Relaxed structures from a DFT study of an adlayer of Cp on Al/Co-terminated CoAl(110)

They can include metastable forms and reference structures, such as a clean host or a free molecule. Learned potentials proposed many of the starting structures, and made any amorphous part.

A slab (Al56C35Co56H35), relaxed in rev-vdW-DF2 with the first 56 atoms held:
182
Lattice="13.9062 0 0 -4.6354 11.472 0 0 0 25" pbc="T T F"
Al 0 0 6
Al 6.953 0 6
Co 4.635 0.819 6
Co 11.589 0.819 6
Al 2.318 1.639 6
Al 9.271 1.639 6
Co 0 2.458 6
Co 6.953 2.458 6
Al 4.635 3.278 6
Al 11.589 3.278 6
Co 2.318 4.097 6
Co 9.271 4.097 6
Al 0 4.917 6
Al 6.953 4.917 6
Co -2.318 5.736 6
Co 4.635 5.736 6
Al 2.318 6.555 6
Al 9.271 6.555 6
Co 0 7.375 6
Co 6.953 7.375 6
Al -2.318 8.194 6
Al 4.635 8.194 6
Co 2.318 9.014 6
Co 9.271 9.014 6
Al 0 9.833 6
Al 6.953 9.833 6
Co -2.318 10.653 6
Co 4.635 10.653 6
Al 3.477 0 8.007
Al 10.43 0 8.007
Co 1.159 0.819 8.007
Co 8.112 0.819 8.007
Al 5.794 1.639 8.007
Al 12.747 1.639 8.007
Co 3.477 2.458 8.007
Co 10.43 2.458 8.007
Al 1.159 3.278 8.007
Al 8.112 3.278 8.007
Co -1.159 4.097 8.007
Co 5.794 4.097 8.007
Al 3.477 4.917 8.007
Al 10.43 4.917 8.007
Co 1.159 5.736 8.007
Co 8.112 5.736 8.007
Al -1.159 6.555 8.007
Al 5.794 6.555 8.007
Co 3.477 7.375 8.007
Co 10.43 7.375 8.007
Al 1.159 8.194 8.007
Al 8.112 8.194 8.007
Co -1.159 9.014 8.007
Co 5.794 9.014 8.007
Al -3.477 9.833 8.007
Al 3.477 9.833 8.007
Co 1.159 10.653 8.007
Co 8.112 10.653 8.007
Co 4.64 0.819 9.998
Co 11.589 0.815 10.003
Al 2.323 1.632 10.024
Al 9.273 1.638 10.018
Co -0.005 2.456 9.99
Co 6.947 2.459 9.999
Al 4.64 3.276 10.019
Al 11.586 3.269 10.024
Co 2.322 4.104 9.992
Co 9.268 4.098 10
Al 0 4.918 10.007
Al 6.95 4.909 10.04
Co -2.319 5.739 10.012
Co 4.639 5.738 10.001
Al 2.329 6.558 10.023
Al 9.274 6.554 10.021
Co -0.003 7.375 10.008
Co 6.951 7.374 9.998
Al -2.311 8.176 10.046
Al 4.641 8.196 10.017
Co 2.319 9.018 9.999
Co 9.277 9.013 10.006
Al -0.001 9.827 10.02
Al 6.965 9.831 10.041
Co -2.322 10.641 9.993
Co 4.641 10.66 9.995
Al 2.319 11.468 10.038
Al 9.271 11.463 10.021
Al 3.447 0.016 11.997
Co 1.139 0.783 12.015
Co 8.158 0.862 12.033
Al 5.845 1.563 12.011
Al 12.734 1.675 12.019
Co 10.375 2.424 12.05
Co 3.52 2.469 12.02
Al 1.215 3.203 11.984
Al 8.07 3.316 12.009
Co -1.102 4.081 11.991
Al 10.473 4.838 11.989
Al 3.448 4.953 12.02
Co 1.157 5.687 11.99
Co 8.146 5.773 12.039
Al 5.836 6.476 12.002
Co 3.539 7.426 12.048
Al 1.227 8.134 11.982
Al 8.084 8.233 12.011
Co -1.122 9.008 12.046
Co 5.754 8.992 12.031
Al -3.424 9.744 12.016
Al 3.458 9.89 12.005
Al 5.86 11.406 12.005
Co 5.725 4.047 12.073
Al -1.145 6.538 12.086
Co 10.393 7.324 12.064
Co 1.091 10.619 12.057
Co 8.187 10.698 12.082
H -0.752 3.761 13.649
H 1.35 5.26 13.642
C 9.773 1.206 13.718
C 4.974 2.761 13.747
C 9.681 6.028 13.704
C 4.894 7.586 13.717
C 0.469 9.332 13.705
C -4.335 10.896 13.749
C 0.915 0.732 14.045
C -0.849 4.86 13.998
H 10.302 5.174 14.034
C 0.342 5.709 13.995
H 1.14 8.511 14.021
H 10.393 0.352 14.054
C 8.342 1.101 14.084
H 5.584 1.908 14.099
C 10.227 2.542 14.143
C 3.534 2.695 14.053
C 5.432 4.1 14.15
C 8.259 5.959 14.089
H 5.476 6.704 14.051
C 10.184 7.34 14.141
C 3.485 7.639 14.144
C 5.502 8.884 14.079
C -0.937 9.131 14.099
H -3.761 10.012 14.083
C 0.856 10.684 14.132
C 8.171 10.972 14.175
H 7.971 0.139 14.426
H 1.935 0.729 14.416
H 3.107 1.763 14.399
H 11.259 2.74 14.417
H 7.844 5.008 14.4
H 2.937 6.745 14.429
H 6.539 8.892 14.398
H 6.437 4.241 14.535
H -2.703 7.424 14.505
H -1.209 8.146 14.471
H 7.643 10.098 14.541
H 1.867 10.902 14.458
C -0.072 1.484 14.801
C 3.215 3.898 14.801
C 12.677 0.754 14.9
C 8.059 2.26 14.912
C 4.325 4.7 14.878
C 8.016 7.116 14.929
C 4.53 9.562 14.911
C -1.282 10.274 14.926
C -0.247 11.174 14.942
C 9.156 3.084 14.956
C 9.127 7.92 14.954
C 3.362 8.842 14.951
C -1.512 5.08 15.242
C 0.355 6.41 15.235
H 0.109 2.457 15.263
H 2.252 4.096 15.274
H 4.391 5.622 15.45
H 4.423 0.615 15.535
H 11.803 1.04 15.481
H 7.14 2.406 15.477
H 7.109 7.27 15.511
H 2.49 9.1 15.55
H -2.2 10.361 15.505
H 4.732 10.469 15.479
H 9.239 3.984 15.562
H 11.505 4.571 15.605
H 1.122 7.096 15.588
H 9.234 8.82 15.559
C -0.773 6.021 15.978
H -1.026 6.38 16.975

A slab (Al56C35Co56H35), relaxed in rev-vdW-DF2 with the first 56 atoms held:
182
Lattice="13.9062 0 0 -4.6354 11.472 0 0 0 25" pbc="T T F"
Al 0 0 6
Al 6.953 0 6
Co 4.635 0.819 6
Co 11.589 0.819 6
Al 2.318 1.639 6
Al 9.271 1.639 6
Co 0 2.458 6
Co 6.953 2.458 6
Al 4.635 3.278 6
Al 11.589 3.278 6
Co 2.318 4.097 6
Co 9.271 4.097 6
Al 0 4.917 6
Al 6.953 4.917 6
Co -2.318 5.736 6
Co 4.635 5.736 6
Al 2.318 6.555 6
Al 9.271 6.555 6
Co 0 7.375 6
Co 6.953 7.375 6
Al -2.318 8.194 6
Al 4.635 8.194 6
Co 2.318 9.014 6
Co 9.271 9.014 6
Al 0 9.833 6
Al 6.953 9.833 6
Co -2.318 10.653 6
Co 4.635 10.653 6
Al 3.477 0 8.007
Al 10.43 0 8.007
Co 1.159 0.819 8.007
Co 8.112 0.819 8.007
Al 5.794 1.639 8.007
Al 12.747 1.639 8.007
Co 3.477 2.458 8.007
Co 10.43 2.458 8.007
Al 1.159 3.278 8.007
Al 8.112 3.278 8.007
Co -1.159 4.097 8.007
Co 5.794 4.097 8.007
Al 3.477 4.917 8.007
Al 10.43 4.917 8.007
Co 1.159 5.736 8.007
Co 8.112 5.736 8.007
Al -1.159 6.555 8.007
Al 5.794 6.555 8.007
Co 3.477 7.375 8.007
Co 10.43 7.375 8.007
Al 1.159 8.194 8.007
Al 8.112 8.194 8.007
Co -1.159 9.014 8.007
Co 5.794 9.014 8.007
Al -3.477 9.833 8.007
Al 3.477 9.833 8.007
Co 1.159 10.653 8.007
Co 8.112 10.653 8.007
Co 4.63 0.815 9.989
Co 11.588 0.816 9.998
Al 2.316 1.631 10.019
Al 9.277 1.635 10.015
Co -0.013 2.453 9.991
Co 6.957 2.46 9.987
Al 4.64 3.28 10.004
Al 11.58 3.268 10.024
Co 2.32 4.107 9.998
Co 9.27 4.097 9.996
Al -0.003 4.92 10.008
Al 6.959 4.917 10.027
Co -2.318 5.743 10.012
Co 4.632 5.735 10.014
Al 2.331 6.548 10.034
Al 9.276 6.559 10.023
Co -0.002 7.376 10.018
Co 6.954 7.377 10.005
Al 4.637 8.186 10.025
Co 2.318 9.007 9.997
Co 9.28 9.019 10.002
Al -0.001 9.822 10.023
Al 6.963 9.828 10.043
Co -2.317 10.646 10.003
Co 4.642 10.652 9.992
Al -4.632 11.466 10.021
Al 2.322 11.464 10.025
Al -2.301 8.184 10.053
Al 3.466 0.029 12.027
Co 1.13 0.783 12.034
Co 8.156 0.836 12.011
Al 5.848 1.556 11.987
Al 12.716 1.675 12.029
Co 3.548 2.44 11.973
Al 1.193 3.198 11.965
Al 8.085 3.306 12.012
Co 5.797 4.034 11.994
Co -1.12 4.084 11.987
Al 10.459 4.837 11.982
Co 1.166 5.667 11.993
Co 8.159 5.784 12.046
Al 5.846 6.482 12.003
Co 10.412 7.344 12.046
Al 1.224 8.119 12.005
Al 8.099 8.246 12.02
Co 5.743 8.985 12.044
Al -3.407 9.762 12.02
Al 3.461 9.86 12.001
Co 1.134 10.612 12.019
Al 5.857 11.4 12.002
Co 10.364 2.41 12.059
Al 3.464 4.878 12.09
Al -1.146 6.539 12.105
Co 3.529 7.375 12.066
Co -1.092 9.027 12.079
Co 8.178 10.698 12.055
H 3.771 2.2 13.649
H -0.792 3.78 13.642
H 1.338 5.237 13.648
C 9.73 1.19 13.734
H 6.014 3.531 13.75
C 9.541 5.933 13.704
C 4.953 7.597 13.728
C 0.368 9.316 13.735
C -4.16 11.07 13.746
C 3.755 3.339 13.892
C 8.29 1.072 14.043
C -0.877 4.888 13.976
H 10.114 5.043 14.021
C 0.333 5.713 13.978
C 0.888 10.663 14.045
H 10.351 0.339 14.073
C 0.952 0.954 14.094
C 5.046 3.99 14.102
C 8.131 5.986 14.128
H 5.558 6.733 14.067
C 10.17 7.213 14.091
H 0.978 8.462 14.079
C 5.476 8.931 14.1
H -3.547 10.219 14.091
C 8.315 11.002 14.114
C 10.151 2.534 14.158
C 3.542 7.547 14.154
C -1.04 9.282 14.155
H 7.913 0.115 14.389
H 1.974 1.141 14.417
H 7.585 5.093 14.422
H 6.51 9.045 14.41
H 1.901 10.765 14.421
H 11.17 2.748 14.472
H 3.098 6.608 14.484
H -2.716 7.176 14.472
H 7.905 10.07 14.498
H -1.458 8.364 14.562
C 12.678 0.753 14.85
C -0.138 1.585 14.819
C 7.944 2.248 14.821
C -0.168 11.344 14.78
C 9.032 3.08 14.908
C 8.009 7.191 14.93
C 9.182 7.905 14.901
C 4.448 9.541 14.92
C -1.268 10.529 14.871
C 2.919 3.757 14.983
C 3.332 8.742 14.953
H 1.886 3.459 15.146
H 4.572 0.856 15.241
C -1.54 5.123 15.217
C 0.354 6.413 15.219
H 6.982 2.404 15.31
H -0.078 2.555 15.314
C 4.965 4.745 15.293
H 11.763 0.951 15.403
H -2.162 10.758 15.446
H 9.07 3.995 15.495
H 7.131 7.447 15.52
H 9.378 8.815 15.467
H 2.443 8.944 15.548
H 4.584 10.46 15.489
H 11.458 4.641 15.572
H 1.151 7.058 15.582
C 3.663 4.597 15.82
H 5.771 5.308 15.76
C -0.784 6.049 15.957
H 3.296 5.056 16.737
H -1.031 6.409 16.955

A slab (Al56C35Co56H35), relaxed in rev-vdW-DF2 with the first 56 atoms held:
182
Lattice="13.9062 0 0 -4.6354 11.472 0 0 0 25" pbc="T T F"
Al 0 0 6
Al 6.953 0 6
Co 4.635 0.819 6
Co 11.589 0.819 6
Al 2.318 1.639 6
Al 9.271 1.639 6
Co 0 2.458 6
Co 6.953 2.458 6
Al 4.635 3.278 6
Al 11.589 3.278 6
Co 2.318 4.097 6
Co 9.271 4.097 6
Al 0 4.917 6
Al 6.953 4.917 6
Co -2.318 5.736 6
Co 4.635 5.736 6
Al 2.318 6.555 6
Al 9.271 6.555 6
Co 0 7.375 6
Co 6.953 7.375 6
Al -2.318 8.194 6
Al 4.635 8.194 6
Co 2.318 9.014 6
Co 9.271 9.014 6
Al 0 9.833 6
Al 6.953 9.833 6
Co -2.318 10.653 6
Co 4.635 10.653 6
Al 3.477 0 8.007
Al 10.43 0 8.007
Co 1.159 0.819 8.007
Co 8.112 0.819 8.007
Al 5.794 1.639 8.007
Al 12.747 1.639 8.007
Co 3.477 2.458 8.007
Co 10.43 2.458 8.007
Al 1.159 3.278 8.007
Al 8.112 3.278 8.007
Co -1.159 4.097 8.007
Co 5.794 4.097 8.007
Al 3.477 4.917 8.007
Al 10.43 4.917 8.007
Co 1.159 5.736 8.007
Co 8.112 5.736 8.007
Al -1.159 6.555 8.007
Al 5.794 6.555 8.007
Co 3.477 7.375 8.007
Co 10.43 7.375 8.007
Al 1.159 8.194 8.007
Al 8.112 8.194 8.007
Co -1.159 9.014 8.007
Co 5.794 9.014 8.007
Al -3.477 9.833 8.007
Al 3.477 9.833 8.007
Co 1.159 10.653 8.007
Co 8.112 10.653 8.007
Al 6.963 -0.001 10.021
Co 4.627 0.817 9.993
Co 11.586 0.814 9.999
Al 2.321 1.623 10.026
Al 9.275 1.635 10.018
Co -0.009 2.444 9.994
Co 6.963 2.467 9.986
Al 4.638 3.282 10.002
Al 11.583 3.264 10.028
Co 2.318 4.101 9.995
Co 9.271 4.103 9.993
Al -0.006 4.91 10.005
Al 6.96 4.923 10.027
Co -2.316 5.738 10.011
Co 4.631 5.734 10.011
Al 2.327 6.544 10.025
Al 9.279 6.56 10.027
Co -0.006 7.369 9.999
Co 6.952 7.382 10.005
Al -2.31 8.181 10.041
Al 4.637 8.187 10.026
Co 2.328 9.016 9.992
Co 9.275 9.016 10.008
Al -0.005 9.825 10.006
Al 6.956 9.827 10.047
Co -2.315 10.652 10.015
Co 4.638 10.652 9.999
Al -4.628 11.464 10.03
Co 8.159 0.852 12.033
Al 5.857 1.574 11.962
Al 12.718 1.654 12.036
Co 3.554 2.429 11.971
Co 10.368 2.42 12.044
Al 1.2 3.184 11.97
Al 8.094 3.327 12.016
Co 5.799 4.042 11.991
Co -1.114 4.059 11.989
Al 10.475 4.841 11.992
Co 1.156 5.648 11.976
Co 8.159 5.79 12.039
Al 5.842 6.484 12.011
Co 3.525 7.344 12.041
Al 1.233 8.118 11.975
Al 8.088 8.242 12.035
Co -1.086 8.971 12.003
Al -3.409 9.755 12.023
Al 3.451 9.859 12.039
Co 1.154 10.576 11.971
Al 5.838 11.397 12.008
Co 1.16 0.761 12.058
Al 3.455 4.866 12.093
Al -1.122 6.536 12.094
Co 10.42 7.333 12.059
Co 5.727 8.975 12.055
Co 8.164 10.689 12.052
Al -1.109 11.471 12.093
H 1.294 5.324 13.648
C 9.562 1.128 13.74
H 3.757 2.218 13.651
H 6.01 3.537 13.74
H -0.751 3.713 13.691
C 9.652 6.027 13.714
H 1.307 10.32 13.651
C 4.881 7.608 13.76
H -0.656 8.587 13.801
C -4.125 11.046 13.765
C 3.747 3.367 13.867
C 0.238 5.75 13.9
C 0.223 10.685 13.873
C -0.858 4.793 14.039
H 10.239 5.15 14.049
H 10.16 0.267 14.095
C 0.983 0.919 14.129
C 8.122 1.116 14.095
C 10.084 2.464 14.117
C 5.043 4.005 14.086
C 8.221 6.039 14.099
H 5.479 6.751 14.12
C 10.231 7.324 14.128
C 3.444 7.564 14.094
C 5.375 8.957 14.107
C -0.784 9.656 14.121
H -3.49 10.211 14.115
C 8.342 10.974 14.101
H 7.608 0.21 14.408
H 11.114 2.599 14.439
H 7.709 5.131 14.41
H 2.002 1.083 14.481
H 2.988 6.644 14.461
H -2.643 7.374 14.48
H 6.386 9.099 14.483
H 7.918 10.043 14.472
C 12.687 0.726 14.829
C -0.121 1.55 14.836
C 7.887 2.333 14.848
C 3.158 8.814 14.782
C 4.279 9.605 14.809
C 4.7 0.18 14.927
C 9.025 3.099 14.876
C 2.906 3.806 14.947
C 8.041 7.243 14.89
C 9.201 7.978 14.912
C 0.167 6.608 15.045
H 5.294 1.085 15.053
H 1.867 3.519 15.101
H -0.065 2.512 15.346
C 4.963 4.764 15.273
C -1.53 5.081 15.251
H 0.848 7.425 15.272
H 2.205 9.066 15.252
C -1.485 10.003 15.294
H 4.361 10.553 15.334
H 11.753 0.92 15.351
H 6.961 2.565 15.373
H 9.14 4.021 15.441
H 7.137 7.479 15.449
H 9.353 8.887 15.491
H 11.546 4.522 15.681
H 5.778 5.312 15.747
C 3.653 4.639 15.787
H -2.248 9.402 15.786
C -0.962 11.223 15.777
C -0.898 6.19 15.852
H 3.34 0.272 16.673
H 3.284 5.11 16.698
H -1.187 6.642 16.8

A slab (Al56C40Co56H40), relaxed in rev-vdW-DF2 with the first 56 atoms held:
192
Lattice="13.9062 0 0 -4.6354 11.472 0 0 0 25" pbc="T T F"
Al 0 0 6
Al 6.953 0 6
Co 4.635 0.819 6
Co 11.589 0.819 6
Al 2.318 1.639 6
Al 9.271 1.639 6
Co 0 2.458 6
Co 6.953 2.458 6
Al 4.635 3.278 6
Al 11.589 3.278 6
Co 2.318 4.097 6
Co 9.271 4.097 6
Al 0 4.917 6
Al 6.953 4.917 6
Co -2.318 5.736 6
Co 4.635 5.736 6
Al 2.318 6.555 6
Al 9.271 6.555 6
Co 0 7.375 6
Co 6.953 7.375 6
Al -2.318 8.194 6
Al 4.635 8.194 6
Co 2.318 9.014 6
Co 9.271 9.014 6
Al 0 9.833 6
Al 6.953 9.833 6
Co -2.318 10.653 6
Co 4.635 10.653 6
Al 3.477 0 8.007
Al 10.43 0 8.007
Co 1.159 0.819 8.007
Co 8.112 0.819 8.007
Al 5.794 1.639 8.007
Al 12.747 1.639 8.007
Co 3.477 2.458 8.007
Co 10.43 2.458 8.007
Al 1.159 3.278 8.007
Al 8.112 3.278 8.007
Co -1.159 4.097 8.007
Co 5.794 4.097 8.007
Al 3.477 4.917 8.007
Al 10.43 4.917 8.007
Co 1.159 5.736 8.007
Co 8.112 5.736 8.007
Al -1.159 6.555 8.007
Al 5.794 6.555 8.007
Co 3.477 7.375 8.007
Co 10.43 7.375 8.007
Al 1.159 8.194 8.007
Al 8.112 8.194 8.007
Co -1.159 9.014 8.007
Co 5.794 9.014 8.007
Al -3.477 9.833 8.007
Al 3.477 9.833 8.007
Co 1.159 10.653 8.007
Co 8.112 10.653 8.007
Al 6.951 -0.001 10.024
Al 13.904 0 10.024
Co 4.634 0.821 9.998
Co 11.587 0.822 9.998
Al 2.311 1.634 10.001
Al 9.264 1.634 10.002
Co 0.009 2.469 10.026
Co 6.963 2.469 10.026
Al 4.649 3.271 10.044
Al 11.602 3.271 10.044
Co 2.318 4.099 10.02
Co 9.271 4.099 10.021
Co 4.64 5.719 9.995
Co 11.592 5.719 9.995
Al 2.325 6.542 10.01
Al 9.278 6.542 10.01
Co 0.002 7.368 9.986
Co 6.956 7.368 9.986
Al -2.317 8.181 10.001
Al 4.637 8.181 10.002
Co 2.317 9.014 9.992
Co 9.27 9.014 9.992
Al -0.006 9.828 9.998
Al 6.947 9.828 9.998
Co -2.318 10.649 9.998
Co 4.635 10.649 9.998
Al 0.008 4.906 10.067
Al 6.961 4.906 10.068
Co 1.189 0.79 11.991
Co 8.142 0.79 11.992
Al 5.808 1.609 12.044
Al 12.761 1.61 12.044
Co 3.433 2.363 11.968
Co 10.386 2.363 11.968
Al 3.545 4.852 12.049
Al 10.498 4.852 12.05
Co 1.242 5.791 12.042
Co 8.195 5.79 12.043
Al -1.116 6.503 12.006
Al 5.839 6.502 12.007
Co 3.507 7.337 11.975
Co 10.458 7.337 11.974
Al 1.178 8.185 12.006
Al 8.13 8.186 12.005
Co -1.152 8.944 11.956
Co 5.802 8.945 11.957
Al -3.478 9.802 12.027
Al 3.475 9.801 12.027
Co 1.147 10.595 11.977
Co 8.101 10.596 11.975
Al -1.104 11.405 12.04
Al 5.85 11.405 12.039
Al 1.173 3.304 12.12
Al 8.126 3.303 12.121
Co -1.155 4.049 12.119
Co 5.798 4.048 12.12
H 10.382 2.044 13.625
H 3.428 2.052 13.625
H -0.768 8.573 13.605
H 6.186 8.578 13.608
H 1.167 10.305 13.633
H 8.121 10.31 13.632
C 2.261 2.058 13.706
C 9.214 2.054 13.706
C 2.843 6.232 13.728
C 9.789 6.229 13.728
H -0.54 3.896 13.886
H 6.417 3.892 13.887
C 0.077 10.67 13.876
C 7.031 10.676 13.873
C 1.627 0.77 14.024
C 8.577 0.768 14.026
C 3.406 7.567 13.994
C 10.349 7.565 13.993
C -0.937 9.625 14.02
C 6.02 9.63 14.023
H 3.417 5.38 14.138
H 10.366 5.379 14.138
C 1.418 6.287 14.084
C 8.364 6.282 14.086
H -2.422 11.328 14.117
H 4.524 11.322 14.117
C -1.484 4.374 14.271
C 5.47 4.363 14.273
H -2.536 7.663 14.331
H 4.428 7.662 14.333
H 0.898 5.429 14.504
H 7.847 5.422 14.506
C 1.677 3.016 14.608
C 8.634 3.014 14.608
H -0.84 6.518 14.562
H 6.105 6.508 14.573
C 1.219 7.579 14.729
C 8.163 7.573 14.731
C 2.366 8.325 14.663
C 9.308 8.321 14.663
H 2.046 4.022 14.754
H 9.005 4.019 14.753
C 5.589 5.641 14.961
C -1.359 5.654 14.954
C 0.722 1.013 15.108
C 7.675 1.013 15.112
H 4.487 2.489 15.052
H 11.432 2.507 15.06
H 2.499 9.318 15.095
H 9.44 9.314 15.095
C 0.011 11.439 15.092
C 6.966 11.45 15.088
C 4.7 3.54 15.185
C 11.65 3.557 15.188
H 5.262 0.829 15.315
H 12.215 0.841 15.307
H 0.324 7.888 15.261
H 7.268 7.879 15.265
C -1.536 9.767 15.293
C 5.423 9.775 15.296
C 0.755 2.359 15.451
C 7.713 2.359 15.454
H 0.209 0.225 15.656
H 7.162 0.227 15.661
H -2.303 9.134 15.731
H 4.659 9.14 15.737
C -0.936 10.872 15.939
C 6.02 10.884 15.938
H 0.179 2.841 16.241
H 7.14 2.842 16.245
C -2.036 5.614 16.154
C 4.91 5.593 16.16
C 4.365 4.274 16.305
C 11.32 4.298 16.306
H -2.142 6.437 16.86
H 4.798 6.412 16.869
H -1.203 11.244 16.928
H 5.754 11.258 16.925
H 3.802 3.907 17.163
H 10.758 3.936 17.166

A slab (Al56C40Co56H40), relaxed in rev-vdW-DF2 with the first 56 atoms held:
192
Lattice="13.9062 0 0 -4.6354 11.472 0 0 0 25" pbc="T T F"
Al 0 0 6
Al 6.953 0 6
Co 4.635 0.819 6
Co 11.589 0.819 6
Al 2.318 1.639 6
Al 9.271 1.639 6
Co 0 2.458 6
Co 6.953 2.458 6
Al 4.635 3.278 6
Al 11.589 3.278 6
Co 2.318 4.097 6
Co 9.271 4.097 6
Al 0 4.917 6
Al 6.953 4.917 6
Co -2.318 5.736 6
Co 4.635 5.736 6
Al 2.318 6.555 6
Al 9.271 6.555 6
Co 0 7.375 6
Co 6.953 7.375 6
Al -2.318 8.194 6
Al 4.635 8.194 6
Co 2.318 9.014 6
Co 9.271 9.014 6
Al 0 9.833 6
Al 6.953 9.833 6
Co -2.318 10.653 6
Co 4.635 10.653 6
Al 3.477 0 8.007
Al 10.43 0 8.007
Co 1.159 0.819 8.007
Co 8.112 0.819 8.007
Al 5.794 1.639 8.007
Al 12.747 1.639 8.007
Co 3.477 2.458 8.007
Co 10.43 2.458 8.007
Al 1.159 3.278 8.007
Al 8.112 3.278 8.007
Co -1.159 4.097 8.007
Co 5.794 4.097 8.007
Al 3.477 4.917 8.007
Al 10.43 4.917 8.007
Co 1.159 5.736 8.007
Co 8.112 5.736 8.007
Al -1.159 6.555 8.007
Al 5.794 6.555 8.007
Co 3.477 7.375 8.007
Co 10.43 7.375 8.007
Al 1.159 8.194 8.007
Al 8.112 8.194 8.007
Co -1.159 9.014 8.007
Co 5.794 9.014 8.007
Al -3.477 9.833 8.007
Al 3.477 9.833 8.007
Co 1.159 10.653 8.007
Co 8.112 10.653 8.007
Al 6.951 0.002 10.024
Al 13.904 0.002 10.024
Co 4.634 0.824 9.998
Co 11.587 0.823 9.998
Al 2.311 1.636 10.002
Al 9.264 1.636 10.002
Co 0.01 2.471 10.027
Co 6.963 2.471 10.027
Al 4.649 3.273 10.044
Al 11.602 3.272 10.044
Co 2.318 4.101 10.02
Co 9.271 4.101 10.021
Co 4.64 5.721 9.995
Co 11.593 5.721 9.995
Al 2.325 6.544 10.01
Al 9.278 6.544 10.01
Co 0.003 7.37 9.986
Co 6.956 7.37 9.986
Al -2.316 8.183 10.001
Al 4.637 8.183 10.001
Co 2.317 9.016 9.991
Co 9.271 9.016 9.992
Al -0.006 9.83 9.998
Al 6.947 9.83 9.998
Co -2.318 10.651 9.998
Co 4.635 10.651 9.998
Al 0.008 4.908 10.068
Al 6.961 4.908 10.068
Co 1.189 0.794 11.993
Co 8.142 0.794 11.992
Al 5.808 1.614 12.044
Al 12.761 1.613 12.044
Co 3.433 2.367 11.969
Co 10.386 2.367 11.969
Al 3.545 4.857 12.049
Al 10.498 4.856 12.049
Co 1.243 5.794 12.043
Co 8.197 5.795 12.042
Al -1.114 6.506 12.006
Al 5.838 6.506 12.006
Co 3.507 7.342 11.972
Co 10.461 7.341 11.973
Al 1.177 8.189 12.006
Al 8.13 8.189 12.006
Co -1.152 8.949 11.957
Co 5.801 8.949 11.957
Al -3.478 9.805 12.027
Al 3.475 9.805 12.027
Co 1.148 10.6 11.974
Co 8.101 10.599 11.975
Al -1.104 11.409 12.039
Al 5.848 11.409 12.04
Al 1.174 3.308 12.12
Al 8.126 3.308 12.121
Co -1.155 4.053 12.12
Co 5.798 4.053 12.12
H 3.432 2.055 13.626
H 10.383 2.056 13.627
H -0.767 8.585 13.608
H 6.184 8.584 13.606
H 1.169 10.316 13.63
H 8.121 10.312 13.632
C 2.264 2.066 13.707
C 9.215 2.066 13.707
C 2.843 6.241 13.727
C 9.801 6.242 13.728
H -0.534 3.901 13.891
H 6.414 3.902 13.891
C 0.079 10.684 13.87
C 7.032 10.68 13.873
C 1.625 0.781 14.027
C 8.576 0.781 14.028
C 3.403 7.577 13.99
C 10.364 7.577 13.992
C -0.933 9.638 14.022
C 6.017 9.637 14.019
H 3.42 5.391 14.137
H 10.376 5.391 14.137
C 1.418 6.294 14.084
C 8.376 6.298 14.083
H -2.429 11.335 14.119
H 4.523 11.336 14.12
C -1.478 4.377 14.275
C 5.473 4.385 14.274
H -2.521 7.674 14.331
H 4.425 7.675 14.33
H 0.9 5.435 14.504
H 7.857 5.44 14.504
C 1.686 3.027 14.61
C 8.635 3.028 14.608
H -0.838 6.521 14.57
H 6.122 6.529 14.555
C 1.217 7.586 14.727
C 8.176 7.591 14.726
C 2.363 8.335 14.659
C 9.324 8.337 14.659
H 2.059 4.032 14.754
H 9.008 4.033 14.751
C -1.357 5.656 14.96
C 5.601 5.668 14.952
C 0.724 1.028 15.114
C 7.673 1.029 15.113
H 4.474 2.525 15.071
H 11.438 2.508 15.058
H 2.494 9.328 15.091
H 9.457 9.33 15.09
C 0.013 11.461 15.082
C 6.967 11.452 15.088
C 4.697 3.575 15.195
C 11.654 3.558 15.189
H 12.218 0.843 15.31
H 5.261 0.855 15.298
H 0.323 7.894 15.261
H 7.282 7.901 15.257
C -1.529 9.786 15.296
C 5.419 9.782 15.293
C 0.764 2.374 15.457
C 7.713 2.376 15.454
H 0.21 0.243 15.664
H 7.158 0.244 15.662
H -2.292 9.152 15.739
H 4.652 9.15 15.732
C -0.931 10.896 15.935
C 6.019 10.888 15.936
H 0.193 2.859 16.247
H 7.139 2.86 16.243
C -2.036 5.613 16.158
C 4.925 5.635 16.152
C 4.37 4.322 16.309
C 11.321 4.296 16.306
H -2.145 6.436 16.865
H 4.821 6.462 16.854
H -1.197 11.273 16.921
H 5.752 11.262 16.924
H 10.756 3.933 17.165
H 3.806 3.966 17.171
